Relaxed point defects in SiC (P63mc)

Each is one defect in a periodic cell, named by the atoms that it adds and removes. Nearby atoms may have rearranged, and its site needn't be the most stable one. Unless it was free, the lattice is the bulk crystal's, which may come from another functional.

One interstitial Ca atom (C72CaSi72, charge +2), loosely relaxed in r2SCAN:
145
Lattice="9.237 0 0 4.6185 7.9995 0 0 0 20.1367" pbc="T T T"
C 4.619 2.667 1.805
C 0.001 0.001 1.866
C 3.085 0.003 1.861
C 6.154 0.003 1.862
C 1.545 2.671 1.862
C 7.692 2.67 1.861
C 3.079 5.327 1.861
C 6.159 5.326 1.861
C 9.237 5.333 1.878
Si 3.102 1.792 2.422
Si 6.142 1.792 2.423
Si 4.622 4.424 2.422
Si 9.241 1.789 2.451
Si 7.701 4.448 2.484
Si 10.78 4.448 2.485
Si 6.168 7.11 2.451
Si 9.241 7.113 2.485
Si 12.314 7.111 2.453
C 3.169 1.832 4.321
C 6.082 1.833 4.321
C 4.627 4.353 4.32
C 9.245 1.809 4.359
C 7.7 4.448 4.393
C 10.791 4.449 4.393
C 6.186 7.106 4.359
C 9.246 7.124 4.393
C 12.31 7.11 4.364
Si 1.72 0.998 4.867
Si 7.536 1.004 4.873
Si 4.632 6.028 4.869
Si 4.628 0.895 5.025
Si 3.086 3.566 5.025
Si 6.173 3.568 5.027
Si 9.249 3.582 5.026
Si 7.724 6.224 5.026
Si 10.776 6.225 5.027
Ca 0.019 0.015 5.984
C 4.632 0.905 6.921
C 3.096 3.566 6.921
C 6.168 3.566 6.921
C 9.251 3.596 6.926
C 7.736 6.22 6.926
C 10.767 6.221 6.927
C 1.635 0.949 6.966
C 7.623 0.953 6.969
C 4.633 6.132 6.971
Si 3.136 1.813 7.602
Si 6.121 1.813 7.603
Si 4.628 4.401 7.604
Si 7.704 4.452 7.571
Si 10.791 4.452 7.571
Si 9.248 7.124 7.571
Si 9.246 1.906 7.66
Si 6.271 7.061 7.662
Si 12.227 7.062 7.663
C 7.703 4.45 9.448
C 10.787 4.45 9.448
C 9.245 7.121 9.448
C 3.097 1.791 9.471
C 6.155 1.791 9.472
C 9.244 1.796 9.49
C 4.627 4.438 9.472
C 6.175 7.111 9.492
C 12.316 7.113 9.493
Si 0.006 0.004 10.105
Si 3.098 0.011 10.111
Si 6.149 0.011 10.111
Si 1.557 2.679 10.11
Si 4.623 2.67 10.127
Si 7.69 2.68 10.11
Si 3.083 5.321 10.11
Si 6.164 5.321 10.111
Si 9.243 5.338 10.087
C 0.002 0.001 11.97
C 3.084 0.002 11.975
C 6.156 0.002 11.976
C 1.544 2.669 11.975
C 4.62 2.667 11.988
C 7.695 2.67 11.975
C 3.08 5.329 11.975
C 6.16 5.329 11.975
C 9.238 5.333 11.961
Si 1.539 0.887 12.601
Si 4.617 0.887 12.612
Si 7.695 0.887 12.601
Si 3.078 3.553 12.611
Si 6.155 3.552 12.611
Si 9.235 3.555 12.598
Si 4.617 6.218 12.601
Si 7.697 6.218 12.598
Si 10.773 6.218 12.599
C 1.534 0.883 14.474
C 4.613 0.882 14.481
C 7.692 0.883 14.474
C 3.072 3.55 14.481
C 6.153 3.55 14.481
C 9.231 3.55 14.472
C 4.613 6.216 14.474
C 7.693 6.215 14.472
C 10.77 6.216 14.472
Si 3.07 1.769 15.103
Si 6.15 1.769 15.104
Si 9.229 1.77 15.101
Si 4.61 4.436 15.103
Si 7.691 4.437 15.101
Si 10.766 4.437 15.101
Si 6.15 7.102 15.101
Si 9.229 7.1 15.101
Si 12.307 7.102 15.101
C 3.066 1.766 16.988
C 6.147 1.766 16.989
C 9.225 1.767 16.99
C 4.606 4.434 16.988
C 7.687 4.434 16.986
C 10.763 4.434 16.986
C 6.146 7.099 16.989
C 9.225 7.097 16.987
C 12.303 7.099 16.99
Si 1.53 0.88 17.602
Si 4.609 0.877 17.594
Si 7.688 0.88 17.602
Si 3.067 3.548 17.594
Si 6.151 3.548 17.594
Si 9.228 3.548 17.601
Si 4.609 6.213 17.601
Si 7.69 6.213 17.601
Si 10.766 6.212 17.601
C 1.533 0.883 19.494
C 4.612 0.879 19.48
C 7.69 0.883 19.493
C 3.069 3.551 19.48
C 6.154 3.551 19.48
C 9.23 3.551 19.493
C 4.611 6.215 19.493
C 7.692 6.214 19.493
C 10.768 6.214 19.493
Si 4.615 2.663 20.064
Si 7.694 2.666 20.096
Si 10.772 2.666 20.096
Si 6.156 5.328 20.095
Si 9.233 5.329 20.11
Si 12.309 5.328 20.096
Si 7.696 7.994 20.096
Si 10.77 7.994 20.097
Si 13.851 7.996 20.101

One interstitial Ca atom (C72CaSi72, atomic moments summing to 0.5 μB), loosely relaxed in r2SCAN:
145
Lattice="9.237 0 0 4.6185 7.9995 0 0 0 20.1367" pbc="T T T"
C 4.619 2.667 1.812
C 0.002 0.002 1.868
C 3.085 0.001 1.87
C 6.152 0.001 1.866
C 1.544 2.67 1.871
C 7.693 2.671 1.866
C 3.077 5.327 1.866
C 6.161 5.326 1.865
C 9.237 5.332 1.886
Si 3.101 1.793 2.435
Si 6.148 1.796 2.442
Si 4.627 4.431 2.443
Si 9.235 1.785 2.465
Si 7.697 4.446 2.495
Si 10.779 4.448 2.495
Si 6.161 7.108 2.466
Si 9.24 7.115 2.494
Si 12.322 7.116 2.471
C 3.175 1.845 4.325
C 6.082 1.846 4.327
C 4.629 4.363 4.33
C 9.253 1.815 4.367
C 7.703 4.457 4.401
C 10.792 4.458 4.398
C 6.195 7.12 4.366
C 9.248 7.133 4.398
C 12.303 7.116 4.37
Si 1.732 1.009 4.885
Si 7.53 0.997 4.865
Si 4.622 6.051 4.852
Si 4.634 0.908 5.035
Si 3.093 3.58 5.034
Si 6.169 3.576 5.03
Si 9.254 3.589 5.033
Si 7.726 6.239 5.035
Si 10.779 6.237 5.038
Ca 0.022 0.027 5.987
C 4.635 0.921 6.932
C 3.101 3.584 6.93
C 6.169 3.582 6.926
C 9.252 3.607 6.931
C 7.737 6.232 6.934
C 10.768 6.234 6.938
C 1.645 0.969 6.971
C 7.619 0.968 6.977
C 4.632 6.147 6.986
Si 3.133 1.827 7.61
Si 6.129 1.827 7.607
Si 4.633 4.418 7.607
Si 7.706 4.461 7.577
Si 10.79 4.46 7.577
Si 9.247 7.138 7.577
Si 9.249 1.907 7.66
Si 6.269 7.077 7.663
Si 12.233 7.08 7.664
C 3.098 1.797 9.481
C 6.153 1.799 9.48
C 9.245 1.801 9.497
C 4.627 4.444 9.481
C 7.703 4.457 9.457
C 10.786 4.456 9.456
C 6.176 7.119 9.5
C 9.245 7.128 9.456
C 12.313 7.119 9.501
Si 0.006 0.009 10.1
Si 3.101 0.018 10.109
Si 6.144 0.017 10.113
Si 1.559 2.683 10.106
Si 4.619 2.672 10.132
Si 7.691 2.682 10.106
Si 3.08 5.325 10.113
Si 6.165 5.328 10.108
Si 9.244 5.344 10.086
C 3.082 0 11.983
C 6.155 0 11.984
C 1.542 2.666 11.981
C 4.619 2.666 11.998
C 7.695 2.667 11.979
C 3.079 5.328 11.983
C 6.159 5.327 11.981
C 9.237 5.331 11.968
C 4.619 7.997 11.974
Si 1.536 0.883 12.6
Si 4.617 0.885 12.609
Si 7.694 0.883 12.601
Si 3.078 3.55 12.609
Si 6.155 3.549 12.612
Si 9.233 3.55 12.598
Si 4.615 6.215 12.601
Si 7.695 6.215 12.599
Si 10.774 6.216 12.597
C 1.532 0.874 14.48
C 4.611 0.873 14.486
C 7.69 0.874 14.48
C 3.07 3.54 14.487
C 6.152 3.541 14.488
C 9.229 3.541 14.478
C 4.611 6.207 14.481
C 7.691 6.207 14.479
C 10.768 6.207 14.479
Si 3.067 1.759 15.108
Si 6.149 1.759 15.107
Si 9.227 1.761 15.105
Si 4.608 4.427 15.107
Si 7.69 4.428 15.106
Si 10.763 4.427 15.106
Si 6.148 7.093 15.105
Si 9.226 7.091 15.106
Si 12.306 7.093 15.105
C 3.064 1.755 16.994
C 6.145 1.755 16.994
C 9.223 1.755 16.996
C 4.605 4.422 16.994
C 7.686 4.423 16.993
C 10.76 4.423 16.993
C 6.144 7.087 16.996
C 9.223 7.086 16.993
C 12.302 7.088 16.995
Si 1.529 0.869 17.613
Si 4.608 0.867 17.607
Si 7.686 0.869 17.614
Si 3.066 3.538 17.607
Si 6.149 3.537 17.606
Si 9.226 3.537 17.613
Si 4.607 6.201 17.614
Si 7.688 6.202 17.613
Si 10.765 6.202 17.614
C 1.533 0.876 19.499
C 4.61 0.873 19.486
C 7.687 0.875 19.5
C 3.068 3.543 19.486
C 6.152 3.542 19.487
C 9.23 3.544 19.499
C 4.609 6.206 19.5
C 7.692 6.208 19.499
C 10.766 6.207 19.499
Si 1.535 2.66 20.115
Si 4.61 2.655 20.079
Si 7.695 2.661 20.112
Si 6.159 5.323 20.111
Si 9.232 5.324 20.128
Si 12.304 5.32 20.11
Si 4.616 7.991 20.116
Si 7.696 7.988 20.114
Si 10.765 7.986 20.11

One interstitial Ca atom (C72CaSi72, charge -2), loosely relaxed in r2SCAN:
145
Lattice="9.237 0 0 4.6185 7.9995 0 0 0 20.1367" pbc="T T T"
C 4.62 2.666 1.806
C 0.002 0.003 1.859
C 1.544 2.667 1.867
C 7.693 2.67 1.859
C 3.076 5.325 1.858
C 6.163 5.325 1.857
C 9.236 5.328 1.882
C 7.703 7.996 1.866
C 10.771 7.996 1.859
Si 3.1 1.792 2.429
Si 6.153 1.798 2.442
Si 4.631 4.437 2.445
Si 9.231 1.783 2.461
Si 7.694 4.444 2.488
Si 10.779 4.447 2.486
Si 6.153 7.106 2.462
Si 9.239 7.114 2.485
Si 12.33 7.119 2.47
C 3.18 1.858 4.315
C 6.081 1.859 4.32
C 4.629 4.371 4.328
C 9.257 1.825 4.361
C 7.703 4.468 4.394
C 10.792 4.47 4.389
C 6.198 7.137 4.359
C 9.248 7.143 4.39
C 12.299 7.129 4.364
Si 7.528 1.002 4.848
Si 4.616 6.07 4.812
Si 1.736 1.025 4.874
Si 4.636 0.921 5.029
Si 3.096 3.594 5.029
Si 6.165 3.587 5.022
Si 9.257 3.601 5.026
Si 7.725 6.255 5.029
Si 10.781 6.251 5.032
Ca 0.022 0.039 5.982
C 4.637 0.942 6.927
C 3.103 3.606 6.926
C 6.17 3.603 6.92
C 9.253 3.625 6.924
C 7.737 6.253 6.927
C 10.769 6.255 6.933
C 1.646 0.993 6.967
C 7.621 0.989 6.972
C 4.633 6.168 6.989
Si 3.132 1.845 7.606
Si 6.134 1.846 7.601
Si 4.636 4.439 7.602
Si 7.707 4.479 7.572
Si 10.789 4.477 7.571
Si 9.247 7.156 7.572
Si 9.249 1.92 7.655
Si 6.266 7.095 7.663
Si 12.238 7.1 7.659
C 10.786 4.467 9.449
C 9.245 7.138 9.45
C 3.098 1.807 9.476
C 6.153 1.81 9.475
C 9.246 1.812 9.493
C 4.628 4.455 9.477
C 7.705 4.468 9.452
C 6.179 7.131 9.499
C 12.311 7.132 9.498
Si 3.105 0.029 10.102
Si 6.141 0.025 10.106
Si 9.245 0.019 10.09
Si 1.561 2.692 10.097
Si 4.617 2.678 10.125
Si 7.694 2.691 10.094
Si 6.168 5.338 10.098
Si 12.315 5.333 10.106
Si 9.246 5.353 10.078
C 6.156 0 11.978
C 1.542 2.666 11.974
C 4.62 2.667 11.992
C 7.695 2.665 11.971
C 3.079 5.328 11.977
C 6.16 5.325 11.973
C 9.237 5.33 11.962
C 4.619 7.995 11.967
C 7.701 7.998 11.978
Si 1.535 0.88 12.588
Si 4.619 0.884 12.594
Si 7.694 0.88 12.589
Si 3.08 3.549 12.595
Si 6.155 3.546 12.6
Si 9.232 3.546 12.585
Si 4.615 6.211 12.59
Si 7.694 6.212 12.587
Si 10.776 6.215 12.584
C 1.531 0.863 14.471
C 4.61 0.862 14.478
C 7.691 0.863 14.472
C 3.069 3.529 14.478
C 6.153 3.53 14.479
C 9.229 3.53 14.469
C 4.612 6.196 14.473
C 7.691 6.195 14.471
C 10.768 6.194 14.471
Si 3.065 1.746 15.098
Si 6.15 1.747 15.095
Si 9.227 1.748 15.095
Si 4.609 4.415 15.095
Si 7.69 4.415 15.096
Si 10.762 4.413 15.097
Si 6.149 7.081 15.095
Si 9.225 7.078 15.097
Si 12.307 7.081 15.093
C 3.064 1.736 16.986
C 6.145 1.737 16.984
C 9.222 1.737 16.989
C 4.605 4.404 16.984
C 7.685 4.404 16.986
C 10.76 4.404 16.985
C 6.144 7.069 16.988
C 9.223 7.068 16.985
C 12.302 7.069 16.986
Si 1.529 0.852 17.61
Si 4.609 0.851 17.605
Si 7.683 0.85 17.611
Si 3.068 3.521 17.605
Si 6.147 3.519 17.604
Si 9.226 3.519 17.61
Si 4.605 6.183 17.611
Si 7.688 6.185 17.61
Si 10.767 6.186 17.612
C 1.534 0.864 19.492
C 4.61 0.862 19.48
C 7.686 0.863 19.494
C 3.068 3.531 19.48
C 6.151 3.53 19.481
C 9.23 3.532 19.492
C 4.609 6.194 19.495
C 7.693 6.196 19.491
C 10.767 6.196 19.491
Si 4.607 2.644 20.076
Si 1.536 2.65 20.117
Si 7.697 2.653 20.113
Si 3.063 5.307 20.107
Si 6.162 5.314 20.111
Si 9.233 5.314 20.129
Si 4.618 7.984 20.116
Si 7.698 7.978 20.116
Si 10.76 7.974 20.107

One interstitial Ca atom (C72CaSi72, charge -1, atomic moments summing to 0.2 μB), loosely relaxed in r2SCAN:
145
Lattice="9.237 0 0 4.6185 7.9995 0 0 0 20.1367" pbc="T T T"
Si 9.233 5.317 -0.002
C 4.62 2.665 1.813
C 0.002 0.002 1.866
C 1.544 2.667 1.872
C 7.692 2.67 1.866
C 3.077 5.324 1.865
C 6.162 5.324 1.865
C 9.236 5.328 1.889
C 7.703 7.995 1.872
C 10.772 7.996 1.866
Si 3.1 1.79 2.434
Si 6.152 1.795 2.445
Si 4.63 4.433 2.448
Si 9.232 1.782 2.464
Si 7.694 4.442 2.494
Si 10.779 4.445 2.492
Si 6.154 7.105 2.466
Si 9.24 7.113 2.49
Si 12.328 7.115 2.473
C 3.178 1.85 4.322
C 6.079 1.851 4.328
C 4.629 4.361 4.333
C 9.254 1.819 4.367
C 7.702 4.462 4.402
C 10.791 4.462 4.396
C 6.195 7.128 4.366
C 9.248 7.136 4.396
C 12.302 7.119 4.37
Si 7.528 0.997 4.845
Si 4.617 6.056 4.825
Si 1.735 1.017 4.88
Si 4.633 0.912 5.032
Si 3.093 3.585 5.032
Si 6.166 3.579 5.026
Si 9.256 3.594 5.03
Si 7.725 6.248 5.032
Si 10.78 6.243 5.035
Ca 0.02 0.034 5.982
C 4.636 0.934 6.932
C 3.101 3.597 6.931
C 6.171 3.596 6.927
C 9.252 3.622 6.932
C 7.737 6.246 6.935
C 10.77 6.248 6.938
C 1.641 0.982 6.971
C 7.624 0.982 6.978
C 4.634 6.161 6.989
Si 3.132 1.837 7.607
Si 6.132 1.839 7.604
Si 4.634 4.431 7.604
Si 7.707 4.474 7.576
Si 10.791 4.473 7.575
Si 9.248 7.15 7.575
Si 9.248 1.92 7.66
Si 6.266 7.088 7.665
Si 12.237 7.093 7.662
C 3.098 1.8 9.48
C 6.154 1.803 9.48
C 9.246 1.805 9.499
C 4.628 4.449 9.481
C 7.705 4.461 9.459
C 10.786 4.461 9.456
C 6.178 7.123 9.503
C 9.245 7.131 9.456
C 12.313 7.125 9.502
Si 0.007 0.013 10.099
Si 3.102 0.022 10.109
Si 6.144 0.02 10.112
Si 1.559 2.687 10.106
Si 4.619 2.675 10.129
Si 7.692 2.686 10.104
Si 3.08 5.329 10.111
Si 6.167 5.331 10.107
Si 9.245 5.347 10.086
C 3.082 -0.001 11.983
C 6.155 0 11.983
C 1.543 2.666 11.981
C 4.619 2.667 11.996
C 7.695 2.666 11.979
C 3.079 5.328 11.983
C 6.159 5.326 11.981
C 9.237 5.331 11.969
C 4.619 7.996 11.974
Si 1.536 0.881 12.599
Si 4.617 0.885 12.607
Si 7.694 0.882 12.6
Si 3.079 3.55 12.607
Si 6.154 3.547 12.611
Si 9.233 3.548 12.597
Si 4.615 6.213 12.601
Si 7.695 6.213 12.597
Si 10.774 6.216 12.596
C 1.532 0.868 14.479
C 4.61 0.868 14.486
C 7.69 0.868 14.48
C 3.069 3.535 14.486
C 6.152 3.536 14.487
C 9.229 3.535 14.477
C 4.611 6.202 14.48
C 7.69 6.201 14.478
C 10.767 6.201 14.478
Si 3.066 1.753 15.109
Si 6.149 1.754 15.107
Si 9.227 1.755 15.106
Si 4.608 4.422 15.107
Si 7.69 4.422 15.107
Si 10.762 4.421 15.108
Si 6.148 7.088 15.106
Si 9.225 7.085 15.108
Si 12.305 7.087 15.105
C 3.064 1.748 16.994
C 6.146 1.749 16.993
C 9.222 1.748 16.996
C 4.605 4.416 16.992
C 7.685 4.415 16.993
C 10.76 4.416 16.993
C 6.143 7.08 16.996
C 9.223 7.08 16.993
C 12.302 7.081 16.994
Si 1.529 0.862 17.617
Si 4.609 0.862 17.612
Si 7.684 0.862 17.619
Si 3.068 3.531 17.612
Si 6.147 3.53 17.612
Si 9.226 3.53 17.618
Si 4.605 6.194 17.62
Si 7.687 6.195 17.618
Si 10.766 6.196 17.619
C 1.534 0.869 19.499
C 4.61 0.866 19.487
C 7.686 0.868 19.502
C 3.068 3.535 19.487
C 6.151 3.535 19.489
C 9.23 3.537 19.499
C 4.608 6.199 19.503
C 7.693 6.201 19.498
C 10.766 6.2 19.499
Si 4.608 2.648 20.083
Si 1.535 2.654 20.121
Si 7.696 2.657 20.117
Si 6.161 5.318 20.116
Si 12.302 5.311 20.113
Si 4.618 7.988 20.12
Si 7.697 7.982 20.12
Si 10.761 7.978 20.113

One interstitial Ca atom (C72CaSi72, charge +1, atomic moments summing to 0.2 μB), loosely relaxed in r2SCAN:
145
Lattice="9.237 0 0 4.6185 7.9995 0 0 0 20.1367" pbc="T T T"
C 4.619 2.664 1.807
C 0.002 0 1.864
C 1.544 2.668 1.864
C 7.693 2.67 1.861
C 3.078 5.325 1.862
C 6.16 5.325 1.861
C 9.237 5.33 1.88
C 7.703 7.998 1.864
C 10.772 7.999 1.862
Si 3.101 1.79 2.424
Si 6.147 1.793 2.431
Si 4.627 4.426 2.432
Si 9.237 1.784 2.454
Si 7.698 4.444 2.487
Si 10.779 4.446 2.485
Si 6.162 7.107 2.455
Si 9.241 7.111 2.484
Si 12.321 7.112 2.46
C 3.173 1.837 4.319
C 6.08 1.839 4.321
C 4.628 4.352 4.323
C 9.251 1.811 4.36
C 7.701 4.451 4.396
C 10.791 4.452 4.391
C 6.191 7.112 4.361
C 9.247 7.126 4.391
C 12.305 7.108 4.365
Si 7.53 0.994 4.848
Si 4.623 6.036 4.844
Si 1.728 1.002 4.865
Si 4.631 0.9 5.021
Si 3.089 3.572 5.022
Si 6.17 3.569 5.019
Si 9.253 3.585 5.022
Si 7.725 6.232 5.023
Si 10.778 6.229 5.025
Ca 0.02 0.023 5.971
C 4.634 0.913 6.921
C 3.097 3.575 6.922
C 6.17 3.575 6.919
C 9.252 3.604 6.926
C 7.737 6.229 6.927
C 10.767 6.228 6.928
C 1.638 0.957 6.966
C 7.626 0.96 6.969
C 4.634 6.142 6.972
Si 3.137 1.821 7.598
Si 6.125 1.82 7.596
Si 4.63 4.41 7.597
Si 7.706 4.459 7.566
Si 10.792 4.459 7.567
Si 9.249 7.133 7.566
Si 9.248 1.91 7.654
Si 6.269 7.069 7.655
Si 12.231 7.071 7.656
C 7.704 4.453 9.449
C 10.787 4.452 9.449
C 9.245 7.124 9.449
C 3.097 1.793 9.473
C 6.156 1.795 9.471
C 9.244 1.799 9.49
C 4.628 4.442 9.472
C 6.176 7.115 9.492
C 12.315 7.116 9.493
Si 0.006 0.007 10.1
Si 3.098 0.013 10.106
Si 6.149 0.014 10.106
Si 1.557 2.681 10.106
Si 4.623 2.673 10.122
Si 7.69 2.682 10.105
Si 3.083 5.324 10.106
Si 6.165 5.324 10.106
Si 9.243 5.34 10.083
C 0.001 0 11.969
C 3.084 0.002 11.975
C 6.156 0.002 11.975
C 1.544 2.669 11.975
C 4.619 2.667 11.987
C 7.696 2.669 11.974
C 3.08 5.33 11.975
C 6.16 5.329 11.975
C 9.238 5.333 11.961
Si 1.538 0.886 12.599
Si 4.617 0.887 12.609
Si 7.694 0.886 12.599
Si 3.078 3.552 12.609
Si 6.155 3.552 12.609
Si 9.235 3.554 12.597
Si 4.616 6.217 12.599
Si 7.697 6.218 12.597
Si 10.773 6.218 12.597
C 1.533 0.879 14.473
C 4.613 0.879 14.48
C 7.692 0.88 14.473
C 3.072 3.547 14.48
C 6.153 3.547 14.479
C 9.231 3.546 14.472
C 4.612 6.213 14.473
C 7.692 6.212 14.472
C 10.77 6.213 14.472
Si 3.069 1.765 15.105
Si 6.15 1.765 15.105
Si 9.228 1.766 15.103
Si 4.61 4.433 15.105
Si 7.69 4.433 15.103
Si 10.765 4.433 15.103
Si 6.149 7.098 15.103
Si 9.228 7.097 15.103
Si 12.307 7.099 15.103
C 3.066 1.762 16.987
C 6.146 1.762 16.988
C 9.224 1.762 16.99
C 4.606 4.429 16.988
C 7.687 4.43 16.987
C 10.762 4.43 16.986
C 6.146 7.094 16.99
C 9.224 7.093 16.986
C 12.303 7.095 16.989
Si 1.53 0.876 17.608
Si 4.609 0.873 17.602
Si 7.687 0.876 17.608
Si 3.067 3.544 17.602
Si 6.15 3.543 17.601
Si 9.227 3.544 17.608
Si 4.608 6.208 17.608
Si 7.689 6.208 17.608
Si 10.766 6.208 17.609
C 1.533 0.878 19.493
C 4.611 0.875 19.481
C 7.688 0.878 19.494
C 3.069 3.546 19.481
C 6.152 3.546 19.482
C 9.23 3.547 19.493
C 4.61 6.209 19.495
C 7.692 6.21 19.493
C 10.767 6.21 19.493
Si 4.612 2.657 20.072
Si 7.695 2.663 20.104
Si 10.772 2.662 20.106
Si 6.158 5.325 20.104
Si 9.233 5.325 20.12
Si 12.306 5.322 20.104
Si 4.616 7.993 20.108
Si 7.696 7.99 20.106
Si 10.767 7.989 20.104
